Relaxed structures from a DFT study of SiH3N(CH3)2 adsorbed on Ni/Si-terminated NiSi(111) precovered with 1.7 CH2CHCH2 per nm²

They can include metastable forms and reference structures, such as a clean host or a free molecule. Learned potentials proposed many of the starting structures, and made any amorphous part.

A slab (C6H10Ni42Si48), relaxed in rev-vdW-DF2 with the first 51 atoms held:
106
Lattice="12.2077 0 0 -3.6401 9.4845 0 0 0 27.5" pbc="T T F"
Si 10.925 0.632 6
Si 5.643 3.794 6
Si 0.36 6.955 6
Ni 10.224 2.833 6.214
Ni 4.942 5.995 6.214
Ni -0.341 9.156 6.214
Si 5.426 0.475 6.349
Si 0.144 3.637 6.349
Si 7.069 6.798 6.349
Si 1.746 1.488 6.425
Si 8.671 4.65 6.425
Si 3.389 7.811 6.425
Ni 3.874 2.291 6.56
Ni -1.409 5.453 6.56
Ni 5.516 8.614 6.56
Si 8.455 1.331 6.774
Si 3.172 4.492 6.774
Si -2.11 7.654 6.774
Ni 6.365 2.25 7.511
Ni 1.083 5.412 7.511
Ni 8.008 8.573 7.511
Ni -0.119 1.743 7.78
Ni 6.806 4.905 7.78
Ni 1.523 8.066 7.78
Si 9.998 2.662 8.517
Si 4.716 5.824 8.517
Si -0.567 8.985 8.517
Ni 2.372 1.702 8.731
Ni 9.297 4.863 8.731
Ni 4.015 8.025 8.731
Si 6.102 0.357 8.942
Si 4.499 2.505 8.866
Si 0.82 3.518 8.942
Si -0.783 5.667 8.866
Si 7.745 6.68 8.942
Si 6.142 8.828 8.866
Ni 8.229 1.16 9.077
Ni 2.947 4.321 9.077
Ni -2.336 7.483 9.077
Si 0.603 0.2 9.291
Si 7.528 3.361 9.291
Si 2.246 6.522 9.291
Ni 10.721 1.119 10.028
Ni 5.438 4.28 10.028
Ni 0.156 7.441 10.028
Ni 4.236 0.612 10.296
Ni -1.046 3.773 10.296
Ni 5.879 6.934 10.296
Si 2.147 1.531 11.033
Si 9.072 4.692 11.033
Si 3.789 7.854 11.033
Ni 6.722 0.581 11.23
Ni 8.366 6.884 11.232
Ni 1.447 3.742 11.265
Si 8.851 1.337 11.425
Si 3.595 4.503 11.426
Si -0.107 5.546 11.426
Si -1.712 7.66 11.429
Si 5.199 2.374 11.496
Si 6.833 8.692 11.479
Ni 0.418 0.015 11.572
Ni 7.327 3.181 11.595
Ni 2.04 6.327 11.579
Si -0.291 2.235 11.712
Si 1.376 8.557 11.728
Si 6.596 5.396 11.777
Ni 9.722 3.094 12.595
Ni 4.485 6.304 12.551
Ni -0.786 9.406 12.582
Ni 3.297 2.583 12.838
Ni -1.983 5.751 12.819
Ni 4.953 8.942 12.855
Si 6.563 0.318 13.643
Si 1.237 3.36 13.649
Ni 0.476 5.577 13.635
Si 8.215 6.558 13.624
Ni 5.788 2.549 13.73
Ni 7.527 8.844 13.685
Ni -0.536 1.881 13.839
Ni 1.247 8.116 13.861
Si 1.08 0.386 14.032
Si 7.923 3.563 14.046
Si 4.217 4.357 14.022
Ni 6.339 5.125 13.956
Si 2.587 6.271 13.961
Si -0.921 7.41 14.029
Si 9.592 1.088 14.101
Si 4.187 0.903 14.237
Si 5.901 7.328 14.198
Si -1.186 4.091 14.255
C 1.944 0.036 15.761
C 8.97 1.691 15.828
C 8.79 3.215 15.779
C -1.527 7.992 15.773
C 3.271 0.795 15.926
C 10.105 3.995 15.944
H -2.482 7.501 16.017
H 8.02 1.194 16.077
H 3.085 1.838 16.234
H 9.898 5.035 16.25
H 1.231 0.356 16.542
H 8.064 3.546 16.543
H -0.777 7.673 16.519
H 9.72 1.393 16.582
H 3.902 0.325 16.7
H 10.742 3.541 16.724

A slab (C6H10Ni42Si48), relaxed in rev-vdW-DF2 with the first 51 atoms held:
106
Lattice="12.2077 0 0 -3.6401 9.4845 0 0 0 27.5" pbc="T T F"
Si 10.925 0.632 6
Si 5.643 3.794 6
Si 0.36 6.955 6
Ni 10.224 2.833 6.214
Ni 4.942 5.995 6.214
Ni -0.341 9.156 6.214
Si 5.426 0.475 6.349
Si 0.144 3.637 6.349
Si 7.069 6.798 6.349
Si 1.746 1.488 6.425
Si 8.671 4.65 6.425
Si 3.389 7.811 6.425
Ni 3.874 2.291 6.56
Ni -1.409 5.453 6.56
Ni 5.516 8.614 6.56
Si 8.455 1.331 6.774
Si 3.172 4.492 6.774
Si -2.11 7.654 6.774
Ni 6.365 2.25 7.511
Ni 1.083 5.412 7.511
Ni 8.008 8.573 7.511
Ni -0.119 1.743 7.78
Ni 6.806 4.905 7.78
Ni 1.523 8.066 7.78
Si 9.998 2.662 8.517
Si 4.716 5.824 8.517
Si -0.567 8.985 8.517
Ni 2.372 1.702 8.731
Ni 9.297 4.863 8.731
Ni 4.015 8.025 8.731
Si 6.102 0.357 8.942
Si 4.499 2.505 8.866
Si 0.82 3.518 8.942
Si -0.783 5.667 8.866
Si 7.745 6.68 8.942
Si 6.142 8.828 8.866
Ni 8.229 1.16 9.077
Ni 2.947 4.321 9.077
Ni -2.336 7.483 9.077
Si 0.603 0.2 9.291
Si 7.528 3.361 9.291
Si 2.246 6.522 9.291
Ni 10.721 1.119 10.028
Ni 5.438 4.28 10.028
Ni 0.156 7.441 10.028
Ni 4.236 0.612 10.296
Ni -1.046 3.773 10.296
Ni 5.879 6.934 10.296
Si 2.147 1.531 11.033
Si 9.072 4.692 11.033
Si 3.789 7.854 11.033
Ni 6.734 0.56 11.244
Ni 1.446 3.743 11.209
Ni 8.368 6.898 11.275
Si 8.864 1.346 11.432
Si 5.183 2.372 11.438
Si 3.568 4.508 11.419
Si -1.69 7.63 11.441
Si 6.808 8.707 11.445
Si -0.083 5.53 11.51
Ni 7.336 3.172 11.57
Ni 2.041 6.339 11.598
Ni -3.232 9.47 11.578
Si -0.27 2.226 11.692
Si 6.633 5.401 11.705
Si 1.326 8.556 11.776
Ni -0.786 9.437 12.528
Ni 9.782 3.096 12.591
Ni 4.435 6.265 12.597
Ni 3.304 2.604 12.824
Ni -1.969 5.708 12.889
Ni 4.969 8.975 12.887
Si 6.574 0.234 13.642
Ni 5.815 2.506 13.618
Si 1.347 3.522 13.61
Si 8.16 6.498 13.666
Ni 7.412 8.729 13.654
Ni -0.187 1.696 13.787
Ni 6.367 5.033 13.821
Ni 0.517 5.685 13.766
Si 7.924 3.466 13.97
Si -1.025 7.471 14.045
Ni 1.077 8.264 13.954
Si -2.658 9.257 13.986
Si 9.796 1.179 14.063
Si 4.282 4.241 14.086
Si 2.65 6.695 14.065
Si 4.245 0.974 14.176
Si -1.026 3.958 14.234
Si 5.743 7.248 14.258
C 9.589 2.12 15.803
C 8.267 2.869 15.775
C 3.712 4.832 15.838
C 3.527 6.357 15.797
C 10.733 3.158 15.942
H 7.408 2.227 16.022
C 4.842 7.138 15.955
H 2.771 4.33 16.109
H -0.552 2.69 16.323
H 4.636 8.177 16.263
H 8.254 3.729 16.47
H 9.64 1.385 16.627
H 4.483 4.533 16.57
H 2.804 6.683 16.567
H 10.442 3.936 16.672
H 5.486 6.682 16.728

A slab (C8H19NNi42Si49), relaxed in rev-vdW-DF2 with the first 51 atoms held:
119
Lattice="12.2077 0 0 -3.6401 9.4845 0 0 0 25" pbc="T T F"
Si 10.925 0.632 6
Si 5.643 3.794 6
Si 0.36 6.955 6
Ni 10.224 2.833 6.214
Ni 4.942 5.995 6.214
Ni -0.341 9.156 6.214
Si 5.426 0.475 6.349
Si 0.144 3.637 6.349
Si 7.069 6.798 6.349
Si 1.746 1.488 6.425
Si 8.671 4.65 6.425
Si 3.389 7.811 6.425
Ni 3.874 2.291 6.56
Ni -1.409 5.453 6.56
Ni 5.516 8.614 6.56
Si 8.455 1.331 6.774
Si 3.172 4.492 6.774
Si -2.11 7.654 6.774
Ni 6.365 2.25 7.511
Ni 1.083 5.412 7.511
Ni 8.008 8.573 7.511
Ni -0.119 1.743 7.78
Ni 6.806 4.905 7.78
Ni 1.523 8.066 7.78
Si 9.998 2.662 8.517
Si 4.716 5.824 8.517
Si -0.567 8.985 8.517
Ni 2.372 1.702 8.731
Ni 9.297 4.863 8.731
Ni 4.015 8.025 8.731
Si 6.102 0.357 8.942
Si 4.499 2.505 8.866
Si 0.82 3.518 8.942
Si -0.783 5.667 8.866
Si 7.745 6.68 8.942
Si 6.142 8.828 8.866
Ni 8.229 1.16 9.077
Ni 2.947 4.321 9.077
Ni -2.336 7.483 9.077
Si 0.603 0.2 9.291
Si 7.528 3.361 9.291
Si 2.246 6.522 9.291
Ni 10.721 1.119 10.028
Ni 5.438 4.28 10.028
Ni 0.156 7.441 10.028
Ni 4.236 0.612 10.296
Ni -1.046 3.773 10.296
Ni 5.879 6.934 10.296
Si 2.147 1.531 11.033
Si 9.072 4.692 11.033
Si 3.789 7.854 11.033
Ni 6.715 0.557 11.217
Ni 1.445 3.755 11.226
Ni 8.371 6.92 11.279
Si 8.845 1.332 11.42
Si 3.578 4.525 11.413
Si -0.086 5.546 11.45
Si -1.696 7.705 11.398
Si 5.192 2.369 11.479
Si 6.823 8.708 11.467
Ni 0.4 0.021 11.574
Ni 7.338 3.175 11.588
Ni 2.045 6.35 11.582
Si -0.263 2.237 11.709
Si 6.632 5.401 11.714
Si 1.291 8.569 11.858
Ni 2.832 0.014 12.619
Ni 9.775 3.073 12.578
Ni 4.439 6.278 12.6
Ni 3.286 2.663 12.812
Ni -1.984 5.706 12.8
Ni 4.934 8.932 12.841
Si 6.554 0.344 13.577
Si 1.262 3.471 13.618
Si 8.17 6.536 13.643
Ni 5.867 2.572 13.703
Ni 0.494 5.688 13.678
Ni 7.461 8.767 13.699
Ni -0.404 1.783 13.828
Ni 6.384 5.078 13.85
Si -1.112 7.481 13.884
Si 8.002 3.578 14.023
Si 2.587 6.689 13.995
Si 9.652 1.088 14.058
Si 4.301 4.278 14.102
Si 1.035 0.015 14.193
Si 4.168 1.173 14.248
Si -1.102 4.04 14.228
Ni 1.02 8.366 14.166
Si 5.74 7.29 14.27
H 1.528 8.387 15.635
C 3.457 6.402 15.749
C 9.008 1.695 15.781
C 8.851 3.224 15.758
C 3.646 4.881 15.816
C 10.184 3.974 15.917
C 4.762 7.195 15.931
H 8.043 1.214 16.009
N 1.709 0.157 16.084
H 2.311 2.191 16.107
H 2.689 4.394 16.056
H 10.005 5.025 16.207
H 4.537 8.236 16.221
Si -0.072 9.021 16.158
H 9.738 1.376 16.55
H 0.59 1.916 16.509
H 8.138 3.555 16.535
H 2.717 6.734 16.501
H -2.756 7.725 16.524
C 1.614 1.532 16.641
H 4.387 4.591 16.584
H 10.805 3.515 16.707
H 5.379 6.753 16.734
H -0.399 7.757 16.91
C -2.801 8.753 16.907
H 8.364 9.106 16.851
H 4.157 0.434 17.212
H 1.873 1.523 17.712
H -2.462 8.764 17.955

A slab (C8H19NNi42Si49), relaxed in rev-vdW-DF2 with the first 51 atoms held:
119
Lattice="12.2077 0 0 -3.6401 9.4845 0 0 0 25" pbc="T T F"
Si 10.925 0.632 6
Si 5.643 3.794 6
Si 0.36 6.955 6
Ni 10.224 2.833 6.214
Ni 4.942 5.995 6.214
Ni -0.341 9.156 6.214
Si 5.426 0.475 6.349
Si 0.144 3.637 6.349
Si 7.069 6.798 6.349
Si 1.746 1.488 6.425
Si 8.671 4.65 6.425
Si 3.389 7.811 6.425
Ni 3.874 2.291 6.56
Ni -1.409 5.453 6.56
Ni 5.516 8.614 6.56
Si 8.455 1.331 6.774
Si 3.172 4.492 6.774
Si -2.11 7.654 6.774
Ni 6.365 2.25 7.511
Ni 1.083 5.412 7.511
Ni 8.008 8.573 7.511
Ni -0.119 1.743 7.78
Ni 6.806 4.905 7.78
Ni 1.523 8.066 7.78
Si 9.998 2.662 8.517
Si 4.716 5.824 8.517
Si -0.567 8.985 8.517
Ni 2.372 1.702 8.731
Ni 9.297 4.863 8.731
Ni 4.015 8.025 8.731
Si 6.102 0.357 8.942
Si 4.499 2.505 8.866
Si 0.82 3.518 8.942
Si -0.783 5.667 8.866
Si 7.745 6.68 8.942
Si 6.142 8.828 8.866
Ni 8.229 1.16 9.077
Ni 2.947 4.321 9.077
Ni -2.336 7.483 9.077
Si 0.603 0.2 9.291
Si 7.528 3.361 9.291
Si 2.246 6.522 9.291
Ni 10.721 1.119 10.028
Ni 5.438 4.28 10.028
Ni 0.156 7.441 10.028
Ni 4.236 0.612 10.296
Ni -1.046 3.773 10.296
Ni 5.879 6.934 10.296
Si 2.147 1.531 11.033
Si 9.072 4.692 11.033
Si 3.789 7.854 11.033
Ni 1.444 3.742 11.234
Ni 6.704 0.577 11.273
Ni 8.375 6.907 11.267
Si 8.845 1.333 11.428
Si 3.57 4.49 11.434
Si -1.681 7.677 11.428
Si 6.813 8.709 11.42
Si 5.178 2.384 11.468
Si -0.081 5.537 11.49
Ni 0.399 0.007 11.583
Ni 7.338 3.177 11.582
Ni 2.048 6.341 11.6
Si -0.264 2.235 11.722
Si 6.64 5.397 11.707
Si 1.321 8.553 11.745
Ni 9.778 3.075 12.581
Ni 4.455 6.252 12.588
Ni -0.801 9.473 12.605
Ni -1.982 5.73 12.829
Ni 4.936 8.907 12.823
Ni 3.318 2.616 12.891
Si 1.273 3.463 13.633
Si 8.168 6.508 13.645
Ni 7.397 8.731 13.622
Si 6.553 0.215 13.651
Ni 5.868 2.5 13.68
Ni 0.524 5.693 13.726
Ni 6.398 5.027 13.835
Ni -0.404 1.785 13.851
Ni 1.056 8.247 13.912
Si 9.646 1.077 14.027
Si 7.995 3.518 14.028
Si 2.679 6.754 14.016
Si -1.062 7.492 13.986
Si -2.716 9.416 13.953
Si 4.311 4.274 14.103
Si 4.241 0.977 14.243
Si -1.091 4.057 14.232
Si 5.768 7.243 14.239
C 9.059 1.661 15.78
C 8.867 3.186 15.76
C 3.671 4.931 15.823
C 3.537 6.453 15.76
C 10.187 3.962 15.919
C 4.865 7.2 15.93
H 8.117 1.151 16.033
H 2.598 2.66 16.072
H 2.681 4.511 16.055
H 9.984 5.007 16.21
H 4.686 8.249 16.223
N 3.923 1.008 16.285
H 1.792 1.104 16.314
H 5.263 2.669 16.392
H 9.823 1.353 16.519
H 8.154 3.505 16.544
H 2.82 6.793 16.529
C 2.65 1.717 16.624
H 4.373 4.627 16.622
H 10.818 3.509 16.704
H 5.489 6.735 16.714
H -1.076 8.173 16.708
H 5.993 1.101 16.781
H 1.434 8.096 16.82
C 5.089 1.714 16.906
Si 0.189 8.846 17.087
H 2.604 1.914 17.708
H 4.896 1.88 17.978
H 0.132 9.233 18.536

A slab (C8H19NNi42Si49), relaxed in rev-vdW-DF2 with the first 51 atoms held:
119
Lattice="12.2077 0 0 -3.6401 9.4845 0 0 0 25" pbc="T T F"
Si 10.925 0.632 6
Si 5.643 3.794 6
Si 0.36 6.955 6
Ni 10.224 2.833 6.214
Ni 4.942 5.995 6.214
Ni -0.341 9.156 6.214
Si 5.426 0.475 6.349
Si 0.144 3.637 6.349
Si 7.069 6.798 6.349
Si 1.746 1.488 6.425
Si 8.671 4.65 6.425
Si 3.389 7.811 6.425
Ni 3.874 2.291 6.56
Ni -1.409 5.453 6.56
Ni 5.516 8.614 6.56
Si 8.455 1.331 6.774
Si 3.172 4.492 6.774
Si -2.11 7.654 6.774
Ni 6.365 2.25 7.511
Ni 1.083 5.412 7.511
Ni 8.008 8.573 7.511
Ni -0.119 1.743 7.78
Ni 6.806 4.905 7.78
Ni 1.523 8.066 7.78
Si 9.998 2.662 8.517
Si 4.716 5.824 8.517
Si -0.567 8.985 8.517
Ni 2.372 1.702 8.731
Ni 9.297 4.863 8.731
Ni 4.015 8.025 8.731
Si 6.102 0.357 8.942
Si 4.499 2.505 8.866
Si 0.82 3.518 8.942
Si -0.783 5.667 8.866
Si 7.745 6.68 8.942
Si 6.142 8.828 8.866
Ni 8.229 1.16 9.077
Ni 2.947 4.321 9.077
Ni -2.336 7.483 9.077
Si 0.603 0.2 9.291
Si 7.528 3.361 9.291
Si 2.246 6.522 9.291
Ni 10.721 1.119 10.028
Ni 5.438 4.28 10.028
Ni 0.156 7.441 10.028
Ni 4.236 0.612 10.296
Ni -1.046 3.773 10.296
Ni 5.879 6.934 10.296
Si 2.147 1.531 11.033
Si 9.072 4.692 11.033
Si 3.789 7.854 11.033
Ni 6.736 0.587 11.257
Ni 1.412 3.721 11.26
Ni 8.379 6.917 11.258
Si 8.88 1.369 11.391
Si 5.156 2.383 11.434
Si 3.547 4.473 11.429
Si -1.7 7.693 11.449
Si -0.118 5.554 11.462
Si 6.848 8.703 11.461
Ni 0.42 0.019 11.589
Ni 7.322 3.172 11.58
Ni 2.045 6.334 11.586
Si 6.669 5.399 11.72
Si 1.366 8.557 11.692
Si -0.34 2.218 11.804
Ni 9.802 3.155 12.608
Ni 4.476 6.207 12.587
Ni -0.768 9.456 12.584
Ni 4.937 8.873 12.8
Ni 3.277 2.54 12.923
Ni -1.975 5.83 12.891
Si 6.57 0.153 13.622
Ni 5.802 2.417 13.607
Si 1.291 3.559 13.605
Si 8.154 6.569 13.646
Ni 0.541 5.726 13.698
Ni 7.31 8.779 13.71
Ni 6.502 4.923 13.84
Ni 1.134 8.174 13.819
Si 9.447 1.186 13.909
Si 7.884 3.141 13.944
Si 1.546 1.086 14.049
Si 2.693 6.634 14.043
Ni -0.591 1.922 14.103
Si 4.37 4.218 14.066
Si -1.01 7.558 14.083
Si 5.777 7.167 14.247
Si 4.321 0.889 14.287
Si -1.089 4.237 14.259
H 12.023 0.307 14.392
C -1.729 8.322 15.722
C 2.078 0.366 15.782
C 3.77 4.791 15.815
C 3.545 6.312 15.784
H -2.798 8.067 15.808
C 4.852 7.11 15.931
C 3.523 0.824 16.022
H 2.843 4.259 16.079
Si 11.033 2.335 16.243
N -1.325 4.222 16.208
H 8.755 4.322 16.207
H 4.636 8.159 16.198
H 3.549 1.839 16.453
H 9.579 5.869 16.545
H 1.409 0.778 16.557
H 0.758 4.383 16.613
H 4.544 4.511 16.554
H 2.824 6.624 16.563
H -1.201 7.859 16.578
H 4.076 0.151 16.7
C 9.608 4.784 16.722
H -0.125 5.926 16.658
H 5.489 6.684 16.727
H 9.716 1.948 16.856
C -0.183 4.859 16.918
H -0.177 2.128 17.354
H 9.533 4.583 17.803
H -0.319 4.731 18.003

A slab (C8H19NNi42Si49), relaxed in rev-vdW-DF2 with the first 51 atoms held:
119
Lattice="12.2077 0 0 -3.6401 9.4845 0 0 0 25" pbc="T T F"
Si 10.925 0.632 6
Si 5.643 3.794 6
Si 0.36 6.955 6
Ni 10.224 2.833 6.214
Ni 4.942 5.995 6.214
Ni -0.341 9.156 6.214
Si 5.426 0.475 6.349
Si 0.144 3.637 6.349
Si 7.069 6.798 6.349
Si 1.746 1.488 6.425
Si 8.671 4.65 6.425
Si 3.389 7.811 6.425
Ni 3.874 2.291 6.56
Ni -1.409 5.453 6.56
Ni 5.516 8.614 6.56
Si 8.455 1.331 6.774
Si 3.172 4.492 6.774
Si -2.11 7.654 6.774
Ni 6.365 2.25 7.511
Ni 1.083 5.412 7.511
Ni 8.008 8.573 7.511
Ni -0.119 1.743 7.78
Ni 6.806 4.905 7.78
Ni 1.523 8.066 7.78
Si 9.998 2.662 8.517
Si 4.716 5.824 8.517
Si -0.567 8.985 8.517
Ni 2.372 1.702 8.731
Ni 9.297 4.863 8.731
Ni 4.015 8.025 8.731
Si 6.102 0.357 8.942
Si 4.499 2.505 8.866
Si 0.82 3.518 8.942
Si -0.783 5.667 8.866
Si 7.745 6.68 8.942
Si 6.142 8.828 8.866
Ni 8.229 1.16 9.077
Ni 2.947 4.321 9.077
Ni -2.336 7.483 9.077
Si 0.603 0.2 9.291
Si 7.528 3.361 9.291
Si 2.246 6.522 9.291
Ni 10.721 1.119 10.028
Ni 5.438 4.28 10.028
Ni 0.156 7.441 10.028
Ni 4.236 0.612 10.296
Ni -1.046 3.773 10.296
Ni 5.879 6.934 10.296
Si 2.147 1.531 11.033
Si 9.072 4.692 11.033
Si 3.789 7.854 11.033
Ni 6.727 0.579 11.236
Ni 1.451 3.746 11.269
Ni 8.35 6.901 11.266
Si 8.854 1.325 11.436
Si 3.604 4.512 11.439
Si -0.109 5.547 11.42
Si -1.718 7.657 11.426
Si 5.2 2.375 11.489
Si 6.82 8.706 11.473
Ni 0.413 0.015 11.582
Ni 7.331 3.175 11.596
Ni 2.044 6.328 11.582
Si -0.285 2.236 11.71
Si 6.608 5.391 11.732
Si 1.38 8.556 11.721
Ni 9.737 3.09 12.589
Ni 4.482 6.31 12.607
Ni -0.786 9.399 12.58
Ni 3.299 2.566 12.828
Ni -1.984 5.746 12.817
Ni 4.964 8.941 12.903
Si 6.562 0.305 13.641
Si 1.244 3.348 13.648
Ni 0.475 5.568 13.625
Si 8.202 6.536 13.639
Ni 5.8 2.531 13.725
Ni 7.517 8.826 13.683
Ni -0.526 1.871 13.84
Ni 6.336 5.083 13.881
Ni 1.241 8.109 13.85
Si 1.073 0.361 14.028
Si 7.945 3.574 14.004
Si 4.21 4.324 14.012
Si 2.573 6.261 13.954
Si -0.915 7.4 14.023
Si 9.598 1.115 14.114
Si 4.192 0.893 14.232
Si -1.169 4.087 14.245
Si 5.899 7.303 14.246
C 1.945 0.023 15.759
C 8.966 1.777 15.835
C 8.784 3.297 15.756
C -1.5 7.983 15.777
C 3.263 0.799 15.919
C 10.104 4.065 15.925
H -2.44 7.468 16.032
H 8.01 1.302 16.095
H 3.062 1.845 16.21
H 9.91 5.119 16.189
H 3.542 8.924 16.307
N 5.686 7.253 16.375
H 1.231 0.34 16.544
H 8.054 3.626 16.519
H 5.263 5.157 16.525
H -0.735 7.676 16.515
H 9.703 1.533 16.622
H 6.991 5.588 16.579
H 7.713 7.824 16.621
H 6.579 9.185 16.557
H 3.896 0.347 16.705
H 10.72 3.626 16.731
H 3.155 6.522 16.784
C 5.985 5.888 16.91
C 6.72 8.171 16.939
Si 4.025 7.706 16.991
H 5.956 5.909 18.014
H 6.663 8.169 18.041
H 4.233 7.955 18.453

A slab (C8H19NNi42Si49), relaxed in rev-vdW-DF2 with the first 51 atoms held:
119
Lattice="12.2077 0 0 -3.6401 9.4845 0 0 0 25" pbc="T T F"
Si 10.925 0.632 6
Si 5.643 3.794 6
Si 0.36 6.955 6
Ni 10.224 2.833 6.214
Ni 4.942 5.995 6.214
Ni -0.341 9.156 6.214
Si 5.426 0.475 6.349
Si 0.144 3.637 6.349
Si 7.069 6.798 6.349
Si 1.746 1.488 6.425
Si 8.671 4.65 6.425
Si 3.389 7.811 6.425
Ni 3.874 2.291 6.56
Ni -1.409 5.453 6.56
Ni 5.516 8.614 6.56
Si 8.455 1.331 6.774
Si 3.172 4.492 6.774
Si -2.11 7.654 6.774
Ni 6.365 2.25 7.511
Ni 1.083 5.412 7.511
Ni 8.008 8.573 7.511
Ni -0.119 1.743 7.78
Ni 6.806 4.905 7.78
Ni 1.523 8.066 7.78
Si 9.998 2.662 8.517
Si 4.716 5.824 8.517
Si -0.567 8.985 8.517
Ni 2.372 1.702 8.731
Ni 9.297 4.863 8.731
Ni 4.015 8.025 8.731
Si 6.102 0.357 8.942
Si 4.499 2.505 8.866
Si 0.82 3.518 8.942
Si -0.783 5.667 8.866
Si 7.745 6.68 8.942
Si 6.142 8.828 8.866
Ni 8.229 1.16 9.077
Ni 2.947 4.321 9.077
Ni -2.336 7.483 9.077
Si 0.603 0.2 9.291
Si 7.528 3.361 9.291
Si 2.246 6.522 9.291
Ni 10.721 1.119 10.028
Ni 5.438 4.28 10.028
Ni 0.156 7.441 10.028
Ni 4.236 0.612 10.296
Ni -1.046 3.773 10.296
Ni 5.879 6.934 10.296
Si 2.147 1.531 11.033
Si 9.072 4.692 11.033
Si 3.789 7.854 11.033
Ni 6.73 0.579 11.235
Ni 1.448 3.746 11.267
Ni 8.348 6.9 11.271
Si 8.857 1.325 11.439
Si 3.6 4.512 11.427
Si -0.112 5.549 11.418
Si -1.721 7.657 11.427
Si 5.206 2.376 11.485
Si 6.822 8.704 11.485
Ni 0.409 0.015 11.591
Ni 7.335 3.177 11.598
Ni 2.044 6.329 11.585
Si -0.287 2.236 11.709
Si 6.608 5.391 11.73
Si 1.381 8.557 11.718
Ni 9.741 3.092 12.589
Ni 4.478 6.306 12.606
Ni -0.782 9.397 12.577
Ni 3.301 2.558 12.816
Ni -1.988 5.745 12.826
Ni 4.964 8.941 12.901
Si 6.566 0.306 13.638
Si 1.246 3.336 13.643
Ni 0.479 5.562 13.617
Ni 5.815 2.536 13.719
Si 8.197 6.542 13.653
Ni 7.505 8.819 13.723
Ni -0.528 1.86 13.837
Ni 1.255 8.106 13.847
Ni 6.338 5.083 13.88
Si 1.076 0.356 14.032
Si 7.972 3.614 14.01
Si 4.219 4.31 13.975
Si 2.573 6.247 13.962
Si -0.902 7.403 14.01
Si 9.587 1.123 14.122
Si 4.206 0.898 14.222
Si -1.154 4.08 14.242
Si 5.872 7.293 14.248
C 1.971 0.027 15.755
C 8.916 1.799 15.826
C 8.806 3.326 15.763
C -1.448 7.991 15.771
C 3.279 0.819 15.908
C 10.15 4.047 15.933
H 7.911 1.399 16.026
H -2.368 7.461 16.05
H 3.069 1.867 16.184
H 9.991 5.098 16.23
H 3.439 7.608 16.25
N 5.532 7.25 16.294
H 4.442 9.073 16.259
H 1.26 0.332 16.547
H 8.087 3.685 16.524
H 6.137 5.209 16.514
H 4.374 5.472 16.469
H -0.658 7.7 16.489
H 9.594 1.478 16.64
H 7.412 9.227 16.611
H 3.913 0.381 16.701
H 10.766 3.569 16.716
C 4.344 8.069 16.673
C 5.326 5.873 16.844
H 8.082 6.842 16.893
Si 7.047 7.882 17.104
H 4.255 8.122 17.771
H 5.292 5.92 17.947
H 6.654 7.916 18.549

A slab (C8H19NNi42Si49), relaxed in rev-vdW-DF2 with the first 51 atoms held:
119
Lattice="12.2077 0 0 -3.6401 9.4845 0 0 0 30" pbc="T T F"
Si 10.925 0.632 6
Si 5.643 3.794 6
Si 0.36 6.955 6
Ni 10.224 2.833 6.214
Ni 4.942 5.995 6.214
Ni -0.341 9.156 6.214
Si 5.426 0.475 6.349
Si 0.144 3.637 6.349
Si 7.069 6.798 6.349
Si 1.746 1.488 6.425
Si 8.671 4.65 6.425
Si 3.389 7.811 6.425
Ni 3.874 2.291 6.56
Ni -1.409 5.453 6.56
Ni 5.516 8.614 6.56
Si 8.455 1.331 6.774
Si 3.172 4.492 6.774
Si -2.11 7.654 6.774
Ni 6.365 2.25 7.511
Ni 1.083 5.412 7.511
Ni 8.008 8.573 7.511
Ni -0.119 1.743 7.78
Ni 6.806 4.905 7.78
Ni 1.523 8.066 7.78
Si 9.998 2.662 8.517
Si 4.716 5.824 8.517
Si -0.567 8.985 8.517
Ni 2.372 1.702 8.731
Ni 9.297 4.863 8.731
Ni 4.015 8.025 8.731
Si 6.102 0.357 8.942
Si 4.499 2.505 8.866
Si 0.82 3.518 8.942
Si -0.783 5.667 8.866
Si 7.745 6.68 8.942
Si 6.142 8.828 8.866
Ni 8.229 1.16 9.077
Ni 2.947 4.321 9.077
Ni -2.336 7.483 9.077
Si 0.603 0.2 9.291
Si 7.528 3.361 9.291
Si 2.246 6.522 9.291
Ni 10.721 1.119 10.028
Ni 5.438 4.28 10.028
Ni 0.156 7.441 10.028
Ni 4.236 0.612 10.296
Ni -1.046 3.773 10.296
Ni 5.879 6.934 10.296
Si 2.147 1.531 11.033
Si 9.072 4.692 11.033
Si 3.789 7.854 11.033
Ni 6.724 0.583 11.219
Ni 8.364 6.886 11.234
Ni 1.448 3.747 11.269
Si 8.852 1.336 11.422
Si 3.598 4.506 11.427
Si -0.108 5.547 11.423
Si -1.712 7.658 11.431
Si 5.198 2.374 11.495
Si 6.831 8.69 11.48
Ni 0.42 0.009 11.575
Ni 7.333 3.173 11.592
Ni 2.042 6.327 11.577
Si -0.288 2.237 11.71
Si 1.382 8.562 11.726
Si 6.599 5.391 11.779
Ni 4.493 6.307 12.548
Ni 9.728 3.093 12.593
Ni -0.773 9.406 12.57
Ni 3.302 2.584 12.843
Ni -1.981 5.748 12.824
Ni 4.951 8.946 12.853
Si 6.573 0.333 13.634
Ni 0.48 5.57 13.633
Si 8.214 6.559 13.625
Ni 5.796 2.561 13.729
Si 1.241 3.352 13.653
Ni 7.534 8.849 13.689
Ni -0.534 1.882 13.837
Ni 1.267 8.114 13.857
Si 1.092 0.397 14.026
Si 7.927 3.574 14.038
Si 4.226 4.362 14.027
Ni 6.343 5.141 13.964
Si 2.591 6.258 13.964
Si -0.903 7.408 14.016
Si 9.59 1.092 14.09
Si 4.202 0.904 14.232
Si 5.901 7.346 14.2
Si -1.183 4.093 14.26
C 1.957 0.035 15.747
C 8.959 1.693 15.813
C 8.788 3.219 15.774
C -1.518 7.992 15.752
C 3.283 0.794 15.916
C 10.105 3.995 15.947
H -2.473 7.501 15.998
H 8.008 1.198 16.06
H 3.096 1.839 16.217
H 9.898 5.034 16.256
H 1.248 0.346 16.537
H 8.062 3.547 16.539
H -0.768 7.67 16.498
H 9.707 1.386 16.564
H 3.91 0.325 16.694
H 10.739 3.537 16.728
H 0.847 2.652 17.962
H 10.961 1.397 18.283
H 2.345 2.031 18.699
C 1.257 2.111 18.836
N 0.66 0.789 18.938
H -0.706 9.002 18.942
C 11.424 0.823 19.105
H -2.779 7.681 19.105
H 7.368 9.29 19.078
Si -2.074 8.925 19.53
H 1.068 2.736 19.733
H 11.114 1.3 20.058
H -1.925 8.873 21.025
